Relaxed surfaces of BaSrPt2O6 (P21/m)

Miller indices refer to the conventional cell with roughly a = 5.6 Å, b = 5.7 Å, c = 9.4 Å, beta = 90.5°. A slab's termination, or an adsorbate's site, needn't be the most stable one. Unless it was free, the lattice is the bulk crystal's, which may come from another functional.

A (011) slab (6 Ba, 36 O, 12 Pt and 6 Sr atoms), relaxed in r2SCAN:
60
Lattice="5.5839 0 0 -0.1635 10.935 0 0 0 28.6932" pbc="T T F"
O 3.543 2.955 8.049
O 4.805 8.624 8.001
Ba 4.179 5.785 8.076
Sr 4.252 0.342 8.274
O 0.693 4.297 8.8
O 2.079 7.287 8.769
O 2.083 9.907 8.823
O 0.694 1.683 8.872
Pt 0.661 8.587 9.443
Pt 2.113 3.007 9.495
Pt 4.913 3.008 9.548
Pt 3.443 8.58 9.503
O 3.497 4.311 10.238
O 4.869 7.275 10.19
O 4.875 9.872 10.223
O 3.487 1.729 10.292
O 0.727 3.027 11.021
O 2.026 8.586 10.975
Sr 1.457 0.382 11.138
Ba 1.393 5.81 11.169
Sr 4.32 3.155 12.717
Ba 4.177 8.64 12.718
O 5.064 0.541 12.812
O 3.487 5.814 12.926
O 2.284 1.821 13.526
O 0.675 7.132 13.644
O 2.104 10.205 13.56
O 0.679 4.563 13.698
Pt 0.867 0.562 14.283
Pt 3.656 0.552 14.293
Pt 2.091 5.862 14.4
Pt 4.88 5.852 14.41
O 5.068 1.851 14.996
O 4.909 10.217 15.05
O 3.48 7.144 15.133
O 3.464 4.594 15.168
O 2.261 0.6 15.768
O 0.684 5.873 15.881
Sr 1.427 3.259 15.976
Ba 1.407 8.709 15.975
Ba 4.354 0.605 17.524
Sr 4.29 6.033 17.556
O 5.02 3.387 17.672
O 3.558 8.763 17.718
O 2.26 4.686 18.401
O 2.251 2.104 18.456
O 0.709 7.477 18.47
O 0.714 10.074 18.503
Pt 0.834 3.406 19.146
Pt 3.635 3.408 19.198
Pt 2.141 8.77 19.19
Pt 4.923 8.762 19.25
O 5.054 4.731 19.821
O 5.054 2.117 19.893
O 3.501 7.442 19.87
O 3.505 10.063 19.924
Sr 1.495 6.072 20.419
Ba 1.569 0.63 20.618
O 2.205 3.459 20.644
O 0.779 8.726 20.692

A (001) slab (4 Ba, 24 O, 8 Pt and 4 Sr atoms), relaxed in r2SCAN:
40
Lattice="5.5839 0 0 0 5.6231 0 0 0 32.9299" pbc="T T F"
O 0.711 4.217 8.006
Ba 1.377 1.406 8.116
O 3.468 2.904 8.809
O 3.468 5.53 8.809
Pt 2.096 4.217 9.498
Pt 4.876 4.217 9.467
O 0.672 2.927 10.223
O 0.672 5.508 10.223
Sr 4.286 1.406 11.009
O 3.487 4.217 10.981
Sr 1.447 4.217 12.537
O 2.267 1.406 12.555
O 5.06 0.13 13.29
O 5.06 2.682 13.29
Pt 0.857 1.406 14.028
Pt 3.646 1.406 14.038
O 2.256 0.116 14.756
O 2.256 2.695 14.756
O 5.058 1.406 15.518
Ba 4.349 4.217 15.649
Ba 1.562 1.406 17.281
O 0.853 4.217 17.412
O 3.655 2.928 18.174
O 3.655 5.507 18.174
Pt 2.264 4.217 18.892
Pt 5.054 4.217 18.902
O 0.851 2.941 19.64
O 0.851 5.493 19.64
Sr 4.464 1.406 20.393
O 3.644 4.217 20.375
O 2.424 1.406 21.948
Sr 1.625 4.217 21.921
O 5.239 0.115 22.707
O 5.239 2.696 22.707
Pt 3.815 1.406 23.432
Pt 1.035 1.406 23.463
O 2.443 0.093 24.121
O 2.443 2.719 24.121
Ba 4.534 4.217 24.814
O 5.2 1.406 24.924

A (310) slab (12 Ba, 72 O, 24 Pt and 12 Sr atoms), relaxed in r2SCAN:
120
Lattice="9.3799 0 0 0.0974 17.7691 0 0 0 26.4224" pbc="T T F"
O 6.791 10.947 7.106
O 0.063 8.723 7.566
O 3.768 14.132 8.102
Ba 0.695 17.063 8.358
Pt 8.29 7.556 8.493
O 1.008 14.203 8.52
O 7.937 0.811 8.614
Pt 1.443 8.44 8.83
Pt 6.93 11.365 8.776
O 6.378 7.119 9.061
O 5.558 17.054 9.07
O 2.868 9.854 9.204
Sr 5.927 14.644 9.201
O 1.546 4.19 9.252
Sr 4.168 5.31 9.259
O 8.48 5.791 9.339
O 7.99 15.964 9.313
O 3.978 2.592 9.501
Pt 2.644 14.484 9.464
Ba 0.857 11.744 9.61
O 1.625 1.297 9.795
Ba 8.468 3.026 9.772
O 2.875 7.463 9.942
O 7.736 12.936 9.863
O 6.205 4.392 10.049
Pt 7.125 17.62 9.976
O 5.613 11.757 10.305
Pt 2.408 2.991 10.412
O 7.76 10.594 10.549
O 1.92 16.09 10.478
Sr 3.93 0.226 10.691
Pt 7.033 6.061 10.659
Sr 5.764 8.953 10.681
O 4.136 14.843 10.884
O 6.256 1.484 11.03
Pt 2.568 9.117 11.015
O 1.863 13.748 11.227
O 8.482 0.257 11.344
O 3.26 4.613 11.417
Ba 0.928 6.172 11.446
O 7.848 7.731 11.643
Pt 7.084 12.165 11.577
Ba 8.774 15.138 11.611
O 6.416 16.773 11.748
O 0.981 3.384 11.866
O 5.584 6.517 12.038
O 1.885 10.792 12.01
O 3.169 2.119 12.143
Pt 2.675 15.343 12.181
Sr 5.579 3.564 12.297
O 7.765 5.173 12.339
O 4.063 9.604 12.356
Sr 4.063 12.453 12.376
O 6.361 13.818 12.544
Pt 7.029 0.644 12.685
O 1.959 8.293 12.812
O 8.578 12.571 12.905
Pt 2.534 3.758 13.115
O 3.427 16.972 13.109
Ba 0.88 0.898 13.171
Pt 7.138 6.843 13.307
Ba 8.792 9.703 13.252
O 6.342 11.398 13.313
O 1.191 15.799 13.517
O 7.713 2.308 13.61
Pt 2.643 9.957 13.737
O 3.409 14.552 13.879
Sr 5.707 15.917 14.046
O 5.609 0.996 14.066
O 1.907 5.428 14.083
Sr 4.093 7.037 14.125
Pt 7.094 13.026 14.242
O 6.503 8.482 14.28
O 4.088 4.084 14.384
O 7.884 17.578 14.413
O 8.691 7.217 14.557
O 3.353 11.597 14.675
O 1.824 2.87 14.779
Ba 0.996 13.232 14.812
Pt 2.685 16.205 14.846
Ba 8.744 4.429 14.976
O 6.412 5.988 15.006
O 1.189 10.344 15.078
O 7.907 14.622 15.195
Pt 7.104 1.484 15.407
O 3.416 9.116 15.392
O 5.634 13.527 15.538
Sr 3.908 1.647 15.742
Sr 5.741 10.375 15.732
Pt 2.639 4.54 15.763
O 1.912 0.007 15.873
O 7.849 12.28 15.944
Pt 7.264 7.61 16.01
O 4.156 16.613 16.118
O 3.467 6.209 16.373
Pt 2.644 10.75 16.446
O 6.797 3.138 16.48
O 8.047 9.304 16.627
O 2.033 15.434 16.56
Ba 1.204 7.575 16.651
Ba 8.912 16.626 16.812
O 5.694 8.009 16.922
Pt 7.125 13.886 16.958
O 1.192 4.81 17.083
O 1.779 12.406 17.109
O 6.804 0.747 17.218
Sr 5.504 5.291 17.163
O 8.126 6.411 17.17
Sr 3.842 13.726 17.222
O 3.294 3.482 17.361
O 4.211 11.316 17.352
Pt 8.229 2.161 17.592
Pt 2.839 17.005 17.646
O 1.735 9.79 17.808
Pt 1.382 3.045 17.929
O 8.761 14.167 17.902
Ba 9.074 11.307 18.065
O 6.001 14.237 18.32
O 0.229 1.878 18.857
O 2.978 17.423 19.317

A (310) slab (12 Ba, 72 O, 24 Pt and 12 Sr atoms), relaxed in r2SCAN:
120
Lattice="9.3799 0 0 0.0974 17.7691 0 0 0 26.4224" pbc="T T F"
O 6.774 10.977 7.096
O 0.066 8.73 7.536
O 3.771 14.128 8.109
Pt 8.292 7.556 8.449
Ba 0.687 17.06 8.372
O 1.009 14.215 8.516
O 7.949 0.819 8.624
Pt 1.439 8.441 8.809
Pt 6.923 11.377 8.77
O 6.394 7.141 9.027
O 5.561 17.074 9.079
Sr 4.104 5.244 9.228
O 2.86 9.851 9.188
Sr 5.926 14.666 9.209
O 1.579 4.203 9.272
O 8.468 5.795 9.304
O 7.995 15.972 9.328
O 3.951 2.639 9.493
Pt 2.644 14.486 9.466
Ba 0.849 11.749 9.607
Ba 8.478 3.04 9.776
O 1.591 1.308 9.91
O 2.86 7.457 9.923
O 7.731 12.943 9.861
O 6.186 4.39 10.019
Pt 7.135 17.631 9.992
O 5.61 11.758 10.302
Pt 2.39 2.987 10.486
O 7.757 10.597 10.541
O 1.925 16.094 10.48
Pt 7.012 6.06 10.617
Sr 3.953 0.26 10.706
Sr 5.758 8.956 10.667
O 4.134 14.835 10.888
O 6.27 1.495 11.045
Pt 2.563 9.111 10.998
O 1.858 13.751 11.227
O 8.489 0.258 11.365
Ba 0.918 6.162 11.441
O 3.255 4.609 11.456
O 7.842 7.72 11.598
Pt 7.082 12.167 11.573
Ba 8.77 15.146 11.627
O 6.413 16.782 11.76
O 0.96 3.408 11.928
O 5.571 6.517 12.004
O 1.884 10.787 11.993
O 3.193 2.12 12.201
Pt 2.676 15.344 12.183
Sr 5.573 3.57 12.294
O 7.748 5.162 12.29
O 4.056 9.595 12.338
Sr 4.064 12.454 12.373
O 6.361 13.82 12.543
Pt 7.034 0.65 12.702
O 1.953 8.289 12.792
O 8.577 12.568 12.901
O 3.43 16.97 13.112
Ba 0.89 0.907 13.173
Pt 2.538 3.766 13.161
Ba 8.781 9.694 13.25
Pt 7.133 6.835 13.261
O 6.339 11.4 13.31
O 1.192 15.802 13.522
O 7.719 2.312 13.63
Pt 2.637 9.951 13.72
O 3.408 14.55 13.88
Sr 5.706 15.915 14.05
O 5.616 1.006 14.084
O 1.924 5.439 14.132
Sr 4.099 7.031 14.129
O 6.479 8.481 14.222
Pt 7.093 13.026 14.24
O 4.101 4.084 14.418
O 7.885 17.583 14.429
O 8.712 7.193 14.494
O 3.356 11.587 14.663
O 1.83 2.881 14.825
Ba 0.999 13.224 14.796
Pt 2.687 16.203 14.849
Ba 8.754 4.439 14.981
O 6.417 5.992 14.967
O 1.183 10.343 15.058
O 7.911 14.619 15.195
Pt 7.109 1.49 15.424
O 3.402 9.106 15.377
O 5.635 13.535 15.534
Sr 5.719 10.34 15.716
Sr 3.914 1.645 15.756
Pt 2.66 4.541 15.805
O 1.915 0.004 15.881
Pt 7.282 7.614 15.936
O 7.844 12.276 15.942
O 4.159 16.612 16.12
O 3.486 6.211 16.403
Pt 2.634 10.739 16.431
O 6.812 3.144 16.499
O 8.081 9.293 16.513
Ba 1.194 7.561 16.646
O 2.038 15.427 16.561
Ba 8.92 16.621 16.815
O 5.721 7.962 16.93
Pt 7.126 13.884 16.957
O 1.204 4.806 17.118
O 1.775 12.398 17.095
O 6.812 0.75 17.234
Sr 5.568 5.357 17.194
O 8.093 6.398 17.15
Sr 3.843 13.704 17.214
O 4.209 11.296 17.344
O 3.278 3.46 17.395
Pt 8.233 2.16 17.613
Pt 2.846 16.993 17.652
O 1.723 9.782 17.799
O 8.76 14.155 17.906
Pt 1.38 3.045 17.973
Ba 9.082 11.31 18.05
O 5.998 14.242 18.314
O 0.226 1.871 18.887
O 2.995 17.393 19.326

A (111) slab (6 Ba, 36 O, 12 Pt and 6 Sr atoms), relaxed in r2SCAN:
60
Lattice="7.9246 0 0 3.8194 10.1365 0 0 0 26.618" pbc="T T F"
O 5.16 6.161 8.075
O 6.229 3.707 8.332
Pt 4.494 4.463 8.466
O 11.182 9.757 8.731
O 3.538 2.607 8.793
O 2.504 5.026 8.762
O 7.617 8.543 9.012
Ba 7.751 5.646 9.073
Pt 9.407 9.475 9.067
Sr 1.947 0.592 9.445
O 8.482 2.764 9.898
Ba 3.661 7.206 10.037
Pt 2.419 3.574 10.139
Sr 5.857 2.172 10.156
O 4.251 4.304 10.424
O 8.395 10.117 10.633
Pt 7.399 8.413 11.004
O 9.115 7.512 11.101
O 6.351 6.722 11.322
O 5.443 9.131 11.297
O 2.335 2.112 11.578
O 9.294 4.503 11.591
Pt 8.367 2.754 11.929
O 7.369 1.015 12.316
O 6.473 3.409 12.332
O 3.478 7.008 12.669
Pt 5.358 7.726 12.803
O 7.236 8.445 13.028
Sr 9.757 9.184 13.037
Ba 3.834 4.005 13.226
Ba 7.961 5.744 13.392
Sr 2.038 0.565 13.581
O 4.559 1.304 13.59
Pt 6.437 2.023 13.815
O 8.316 2.741 13.949
O 5.322 6.34 14.286
O 4.426 8.735 14.302
Pt 3.428 6.996 14.689
O 2.501 5.246 15.027
O 9.46 7.637 15.04
O 6.351 0.618 15.321
O 5.444 3.027 15.296
O 2.68 2.237 15.517
Pt 4.396 1.336 15.614
O 7.22 9.768 15.985
O 7.544 5.446 16.194
Pt 9.376 6.175 16.479
Sr 5.938 7.577 16.462
Ba 8.133 2.543 16.581
O 3.313 6.985 16.72
Sr 9.848 9.157 17.173
Ba 4.044 4.104 17.545
Pt 2.388 0.274 17.551
O 4.178 1.206 17.606
O 8.257 7.142 17.825
O 9.291 4.723 17.856
O 4.432 10.128 17.887
Pt 7.301 5.286 18.152
O 5.566 6.042 18.286
O 6.635 3.588 18.543

A (11-1) slab (6 Ba, 36 O, 12 Pt and 6 Sr atoms), relaxed in r2SCAN with the first 22 atoms held:
60
Lattice="7.9246 0 0 3.8747 10.2268 0 0 0 26.7561" pbc="T T F"
O 4.534 7.334 11.534
O 3.608 4.957 11.589
O 4.428 1.363 11.89
O 7.376 9.213 11.945
Pt 2.533 0.735 12.249
O 0.634 0.088 12.642
O 1.537 2.492 12.579
O 9.582 7.095 12.822
Pt 3.537 6.385 13.04
Ba 7.992 4.697 13.234
Sr 9.954 9.772 13.223
O 5.437 5.681 13.255
O 6.588 2.219 13.858
Ba 4.033 3.203 13.879
Sr 5.946 8.355 13.889
Pt 8.488 1.515 14.072
O 2.443 0.805 14.29
O 2.564 5.408 14.534
O 3.467 7.812 14.47
Pt 9.492 7.165 14.863
O 7.598 6.537 15.223
O 8.524 8.914 15.167
O 7.529 4.734 7.475
O 4.248 10.095 8.439
O 3.323 7.612 8.544
Pt 10.477 9.326 8.758
O 5.552 0.899 9.049
O 8.5 8.679 9.083
Pt 7.414 4.793 9.22
O 5.471 5.528 9.2
Sr 5.698 8.228 9.334
Ba 3.902 3.134 9.608
O 9.213 4.165 9.672
O 2.616 0.656 10.225
Ba 7.986 1.693 10.253
Sr 9.831 6.67 10.292
Pt 8.372 10.14 10.437
O 10.206 9.427 10.706
O 6.503 3.868 10.835
O 7.384 6.128 10.767
Pt 5.494 5.59 11.195
O 8.425 2.974 15.536
O 7.488 0.584 15.609
Pt 6.475 2.313 15.887
O 4.703 1.462 16.024
O 5.524 4.076 16.235
O 5.746 8.642 16.206
Sr 2.333 0.934 16.687
Ba 4.252 6.491 16.697
Pt 7.522 7.972 16.691
O 9.487 7.247 16.912
Ba 8.143 4.693 17.473
Sr 9.855 9.951 17.461
Pt 4.429 3.359 17.746
O 6.29 2.491 17.888
O 2.624 3.428 18.078
O 6.58 7.076 18.213
O 7.421 9.349 18.157
Pt 5.623 8.712 18.838
O 3.929 9.247 19.076

A (110) slab (6 Ba, 36 O, 12 Pt and 6 Sr atoms), relaxed in r2SCAN:
60
Lattice="7.9246 0 0 -0.1152 9.3792 0 0 0 27.7019" pbc="T T F"
O 5.417 2.23 7.936
Ba 7.881 0.822 8.156
Pt 3.684 2.25 8.467
O 1.776 3.084 8.451
O 7.462 5.464 8.704
O 0.239 7.961 9.218
O 2.444 0.984 9.411
Pt 6.534 6.95 9.516
O 4.588 6.131 9.57
Sr 1.763 5.742 9.714
Sr 5.962 4.024 10.011
O 3.462 3.111 10.245
O 7.559 1.84 10.443
Pt 1.558 2.515 10.379
O 5.438 8.467 10.473
O 0.608 4.022 11.358
O 6.25 6.286 11.381
Pt 4.394 6.984 11.379
O 2.474 7.695 11.442
Ba 4.028 0.787 11.86
Ba -0.07 8.67 11.912
O 1.446 1.809 12.294
Pt 7.484 2.563 12.357
O 5.598 3.292 12.442
O 3.392 5.529 12.414
O 6.505 1.072 13.336
O 4.285 7.765 13.281
Pt 2.409 7.019 13.357
O 0.503 6.28 13.48
Sr 2.01 3.979 13.801
Sr 5.91 5.596 13.901
O 7.417 3.295 14.222
Pt 5.511 2.556 14.344
O 3.635 1.81 14.421
O 1.416 8.503 14.366
O 4.528 4.047 15.288
O 2.322 6.283 15.26
Pt 0.436 7.013 15.345
O 6.474 7.766 15.408
Ba 0.065 0.905 15.789
Ba 3.892 8.788 15.842
O 5.446 1.88 16.259
Pt 3.526 2.591 16.323
O 1.67 3.289 16.321
O 7.312 5.553 16.344
O 2.482 1.109 17.228
Pt 6.362 7.06 17.323
O 0.362 7.736 17.259
O 4.458 6.464 17.457
Sr 1.958 5.552 17.691
Sr 6.157 3.834 17.987
O 3.332 3.444 18.132
Pt 1.386 2.625 18.186
O 5.476 8.592 18.291
O 7.681 1.614 18.484
O 0.458 4.111 18.998
Pt 4.236 7.326 19.235
O 6.144 6.491 19.251
Ba 0.04 8.754 19.546
O 2.504 7.345 19.766

A (11-1) slab (6 Ba, 36 O, 12 Pt and 6 Sr atoms), relaxed in r2SCAN:
60
Lattice="7.9246 0 0 3.8747 10.2268 0 0 0 26.3999" pbc="T T F"
O 8.227 8.491 8.025
O 7.343 6.022 8.246
Pt 6.524 7.75 8.406
O 5.226 2.343 8.62
O 4.53 7.097 8.732
O 5.462 9.566 8.692
O 1.758 3.919 8.856
Sr 9.678 6.657 8.971
Pt 3.673 3.167 9.092
Ba 7.979 1.497 9.192
O 10.442 9.324 9.84
Ba 3.988 0.003 9.904
Sr 5.872 5.294 10.03
Pt 4.392 8.572 10.078
O 6.224 7.858 10.372
O 2.447 2.235 10.546
O 3.401 4.587 10.51
Pt 1.522 3.991 10.854
O 7.52 3.381 11.171
O 8.509 5.755 11.207
O 4.302 10.046 11.514
O 3.364 7.648 11.582
Pt 10.341 9.403 11.868
O 5.489 0.945 12.229
O 8.43 8.771 12.277
O 5.582 5.529 12.5
Pt 7.463 4.788 12.678
Ba 3.979 3.1 12.939
O 9.341 4.063 12.906
Sr 5.944 8.246 12.978
Sr 9.9 6.721 13.422
O 2.629 0.677 13.494
Ba 7.991 1.64 13.461
Pt 8.382 10.179 13.721
O 10.262 9.438 13.9
O 7.415 6.196 14.123
O 6.481 3.795 14.17
Pt 5.504 5.564 14.532
O 4.556 7.319 14.817
O 3.618 4.921 14.886
O 4.45 1.359 15.229
O 7.335 9.212 15.192
Pt 2.523 0.749 15.546
O 0.644 0.153 15.889
O 1.598 2.506 15.854
O 9.621 7.109 16.028
Pt 3.528 6.395 16.322
Sr 9.972 9.673 16.37
Ba 7.982 4.737 16.496
O 5.403 5.643 16.56
Ba 3.991 3.243 17.208
Pt 8.297 1.573 17.308
Sr 6.167 8.31 17.429
O 2.288 0.821 17.544
O 2.458 5.401 17.708
O 3.39 7.87 17.668
O 6.744 2.398 17.78
Pt 9.321 7.217 17.994
O 8.501 8.945 18.154
O 7.618 6.476 18.375

A (21-3) slab (12 Ba, 72 O, 24 Pt and 12 Sr atoms), relaxed in r2SCAN with the first 46 atoms held:
120
Lattice="12.3534 0 0 -2.5211 12.3004 0 0 0 28.2583" pbc="T T F"
O 4.11 6.141 11.676
O 10.697 3.288 11.776
O 7.159 11.32 11.828
O 5.271 4.048 12.555
O 1.733 12.08 12.607
O 8.447 4.012 12.734
O 8.32 9.227 12.707
O 12.084 0.788 12.825
Pt 10.212 4.998 12.752
O -0.36 6.005 12.798
Pt 8.943 11.148 12.761
Sr 9.344 1.251 13.128
Ba 1.947 7.425 13.132
Ba 0.69 3.327 13.188
Sr 5.646 9.501 13.192
O 2.997 4.746 13.523
O 2.906 9.964 13.495
O 6.67 1.525 13.614
Pt 4.778 5.753 13.569
O 6.543 6.739 13.586
Pt 3.525 11.904 13.559
O -1.618 10.972 13.714
O 9.719 6.704 13.766
O 4.292 7.463 14.545
O 5.309 11.732 14.493
O 10.88 4.61 14.645
Pt 0.418 0.382 14.69
O 2.199 1.389 14.735
Pt -0.85 6.532 14.699
O 8.485 11.696 14.672
O -0.231 8.472 14.763
Ba 4.506 2.808 15.07
Sr 8.205 4.884 15.13
Sr 9.383 8.935 15.066
Ba 0.728 11.01 15.126
O 5.466 5.347 15.433
O 5.556 0.13 15.461
Pt 7.337 1.136 15.506
O 9.102 2.122 15.524
Pt 6.085 7.287 15.497
O 6.708 9.209 15.552
O -0.075 2.087 15.704
O 0.942 6.355 15.652
O 7.869 7.115 16.43
O 6.852 2.847 16.482
O -1.435 12.294 16.583
O 8.29 0.257 7.942
O 4.438 8.457 8.173
O 5.798 6.236 8.941
Pt 7.651 1.695 8.981
O 9.488 2.786 9.008
Pt 6.128 8.1 9
O 6.823 10.061 9.037
O 5.941 0.869 9.072
O 0.707 1.554 9.107
O -0.232 7.273 9.126
Sr 4.225 10.805 9.055
Ba 10.541 0.184 9.206
Ba -0.888 4.557 9.331
Sr 3.487 6.438 9.306
Pt 1.858 2.94 9.475
O 3.683 3.733 9.693
Pt 0.839 8.616 9.74
O 1.515 10.565 9.738
O 8.002 7.882 9.914
O 7.109 3.439 9.973
O 1.651 4.488 10.7
O 2.626 8.626 10.651
O 8.354 1.509 10.821
Pt 8.905 3.407 10.835
O 5.859 8.703 10.846
Pt 7.614 9.627 10.815
O 9.424 10.619 10.836
O 9.51 5.378 10.873
Sr 6.829 5.734 11.106
Sr 5.481 1.84 11.273
Ba 10.3 7.979 11.315
Ba -0.563 12.234 11.252
Pt 3.436 4.192 11.635
O 0.42 9.35 11.577
Pt 2.198 10.344 11.622
O 3.964 11.313 11.652
O 2.961 2.295 11.876
O 2.235 3.84 16.383
Pt 1.76 1.943 16.624
O -1.289 7.122 16.606
Pt 0.477 8.091 16.636
O 2.255 9.085 16.681
Ba 4.728 10.456 16.943
Sr -0.285 4.294 16.985
Ba 3.238 6.201 17.007
Sr 10.72 0.401 17.152
O 8.039 0.757 17.385
Pt 8.645 2.728 17.423
O 9.196 4.626 17.438
O 5.604 7.816 17.422
Pt 7.414 8.808 17.444
O 9.17 9.732 17.412
O 3.545 1.647 17.558
O 0.049 9.809 17.607
O 10.44 2.695 18.285
O 7.026 10.553 18.344
O 1.16 7.87 18.521
Pt 1.836 9.819 18.519
O 1.513 2.402 18.566
Pt 3.338 3.195 18.783
Ba 6.084 1.578 18.927
Sr -0.812 11.997 18.952
Ba 7.008 5.95 19.053
O 2.907 11.162 19.132
O 8.061 3.348 19.25
O 4.489 4.581 19.152
O -0.745 5.265 19.186
Sr -1.551 7.63 19.203
O 8.205 8.374 19.221
Pt 9.899 4.44 19.277
Pt 8.9 10.335 19.258
O 9.23 12.199 19.317
O -1.764 9.978 20.086
O 9.259 5.877 20.316

A (212) slab (10 Ba, 60 O, 20 Pt and 10 Sr atoms), relaxed in r2SCAN:
100
Lattice="10.8322 0 0 -2.7942 12.2412 0 0 0 26.5829" pbc="T T F"
O -2.123 11.067 7.525
O 6.081 2.84 7.603
O -0.562 2.855 7.912
Ba 5.731 5.611 7.951
O 4.592 7.91 8.046
O 3.199 5.638 8.289
Sr 1.314 1.035 8.507
O 7.632 8.621 8.602
Ba 7.932 1.28 8.667
Pt 4.707 2.585 8.79
Pt 7.611 10.499 8.842
Pt 9.492 4.166 8.897
Pt 3.036 7.465 8.916
O 8.182 5.739 9.037
O 2.784 2.811 9.306
O 1.028 7.408 9.414
O 5.691 10.73 9.361
O 10.233 0.252 9.665
O 2.784 9.292 9.899
Sr 1.614 4.919 10.044
Sr -1.391 7.867 10.107
O 8.06 3.5 10.159
O 2.593 0.319 10.446
O -0.977 5.131 10.639
O 4.668 2.046 10.681
Ba 5.374 8.462 10.784
O 7.58 10.169 10.845
O 2.912 6.936 10.873
Pt 7.843 5.311 10.989
Pt 1.524 8.345 11.124
Pt 6.238 11.644 11.057
Pt 2.729 2.152 11.196
Ba 2.192 11.563 11.23
O 7.608 0.826 11.292
O 5.858 5.555 11.306
O 0.06 9.752 11.356
O 0.781 2.399 11.65
O 7.748 7.129 11.872
O 2.71 4.014 12.169
Sr -1.629 11.78 12.204
O 0.195 7.443 12.414
O 4.998 10.726 12.367
Sr 9.29 2.852 12.491
O 9.614 0.215 12.827
Ba 5.273 3.242 12.937
O 7.663 4.831 12.946
O 2.042 9.206 12.902
Pt 6.332 6.363 13.141
O 2.647 1.633 13.161
Pt 7.621 0.292 13.272
Pt 0.072 9.255 13.311
Pt 1.362 3.184 13.442
O 5.047 7.914 13.422
O 0.03 4.716 13.637
Ba 2.421 6.304 13.646
O 5.652 0.341 13.681
O -1.921 9.332 13.756
Sr 9.236 6.695 14.092
O 7.499 2.104 14.169
O -0.099 11.062 14.216
O 4.984 5.532 14.414
Sr 6.528 10.008 14.379
O -0.054 2.417 14.711
O 6.913 7.148 14.933
O 4.839 12.036 15.227
O 1.836 3.991 15.277
O 0.085 8.72 15.291
Pt 4.965 7.395 15.386
Ba 2.708 10.225 15.353
Pt 6.169 1.202 15.459
Pt -1.338 10.144 15.526
Pt -0.149 4.236 15.593
O 4.782 2.61 15.71
O 8.152 11.619 15.738
Ba 2.319 1.085 15.799
O 8.671 4.416 15.944
O 3.025 7.5 15.902
O 5.101 9.227 16.137
O -0.367 6.047 16.424
Sr 9.085 1.68 16.476
Sr 6.08 4.628 16.539
O 4.91 0.255 16.684
O 8.293 9.295 16.918
O 6.665 2.139 17.169
O -0.792 11.058 17.222
O 4.91 6.735 17.277
O -0.489 3.808 17.546
Pt 4.658 2.082 17.667
Pt 9.033 5.381 17.686
Pt 8.121 11.289 17.741
Pt 2.987 6.962 17.793
Ba -0.238 8.266 17.916
O 0.062 0.926 17.981
Sr 6.379 8.511 18.076
O 4.494 3.909 18.294
O 3.101 1.637 18.537
Ba 1.962 3.936 18.632
O 8.255 6.692 18.671
O 1.613 6.706 18.98
O 7.022 10.721 19.058

A (104) slab (10 Ba, 60 O, 20 Pt and 10 Sr atoms), relaxed in r2SCAN:
100
Lattice="5.6231 0 0 0 24.074 0 0 0 28.7476" pbc="T T F"
O 4.286 24.034 8.06
Ba 1.408 23.193 8.336
Pt 4.454 1.858 8.77
O 3.888 3.595 9.001
O 0.031 10.428 9.081
O 2.983 21.578 9.689
O 5.613 21.682 9.765
Pt 4.179 23.181 9.896
O 4.337 18.717 10.029
O 5.399 0.708 10.054
O 5.594 7.776 10.082
O 2.549 8.003 10.073
Pt 1.174 9.53 10.07
Sr 1.63 2.468 10.186
Sr 4.13 5.758 10.249
O 2.656 0.304 10.254
Ba 1.486 18.13 10.356
O 1.372 5.039 10.519
O 2.359 10.962 10.517
Pt 4.297 20.567 10.85
Pt 1.338 6.951 11.248
Ba 4.088 9.553 11.772
O 0.001 16.482 11.802
O 2.99 16.467 11.774
O 4.179 22.389 11.762
Pt 4.3 17.994 11.931
O 1.337 8.809 11.981
O 4.321 13.548 12.037
O 2.993 19.575 12.049
Ba 1.551 12.907 12.076
O 5.579 19.597 12.086
Sr 1.481 21.727 12.077
O 2.708 2.844 12.415
O 0.122 2.862 12.377
Pt 1.41 4.438 12.465
O 0.084 5.947 12.505
O 2.701 6.007 12.489
Sr 4.18 0.67 12.599
O 1.31 0.046 12.841
Pt 4.303 15.394 12.899
Pt 1.377 1.9 13.643
O 5.586 11.214 13.784
O 2.999 11.262 13.813
O 4.268 17.236 13.818
Pt 4.326 12.803 13.918
O 3.024 14.366 14.088
O 5.597 14.377 14.083
Sr 1.463 16.486 14.145
Ba 4.231 4.466 14.212
O 4.243 8.351 14.258
O 1.417 3.792 14.405
Ba 1.429 7.678 14.451
Sr 4.197 19.731 14.518
O 0.063 21.84 14.58
O 2.636 21.852 14.575
Pt 1.335 23.414 14.745
O 1.392 18.982 14.845
O 0.074 0.929 14.878
O 2.661 0.881 14.85
Pt 4.283 10.244 15.02
O 4.35 12.097 15.822
Pt 1.357 20.823 15.763
Sr 1.48 11.473 16.064
O 2.959 6.136 16.174
O 5.576 6.197 16.158
Pt 4.25 7.705 16.198
O 2.952 9.299 16.248
O 5.538 9.282 16.286
Sr 4.179 14.49 16.586
O 0.081 16.621 16.577
O 2.667 16.642 16.614
O 1.34 22.669 16.626
Ba 4.109 23.311 16.587
O 4.323 3.334 16.682
Pt 1.36 18.224 16.732
Ba 1.573 2.591 16.891
O 1.482 13.829 16.901
O 0.036 19.735 16.861
O 2.67 19.75 16.889
Pt 4.322 5.192 17.415
Pt 1.363 15.65 17.813
O 3.301 1.181 18.146
O 4.289 7.105 18.144
Ba 4.174 18.088 18.307
Sr 1.53 6.385 18.414
O 3.004 11.839 18.409
Sr 4.03 9.676 18.476
Pt 4.486 2.613 18.593
O 3.111 4.14 18.589
O 0.066 4.367 18.581
O 0.261 11.436 18.609
O 1.323 17.5 18.634
Pt 1.481 13.036 18.767
O 0.047 14.536 18.898
O 2.677 14.639 18.974
O 0.006 1.715 19.582
O 1.773 8.549 19.662
Pt 1.207 10.285 19.893
Ba 4.253 13.024 20.327
O 1.375 12.184 20.603
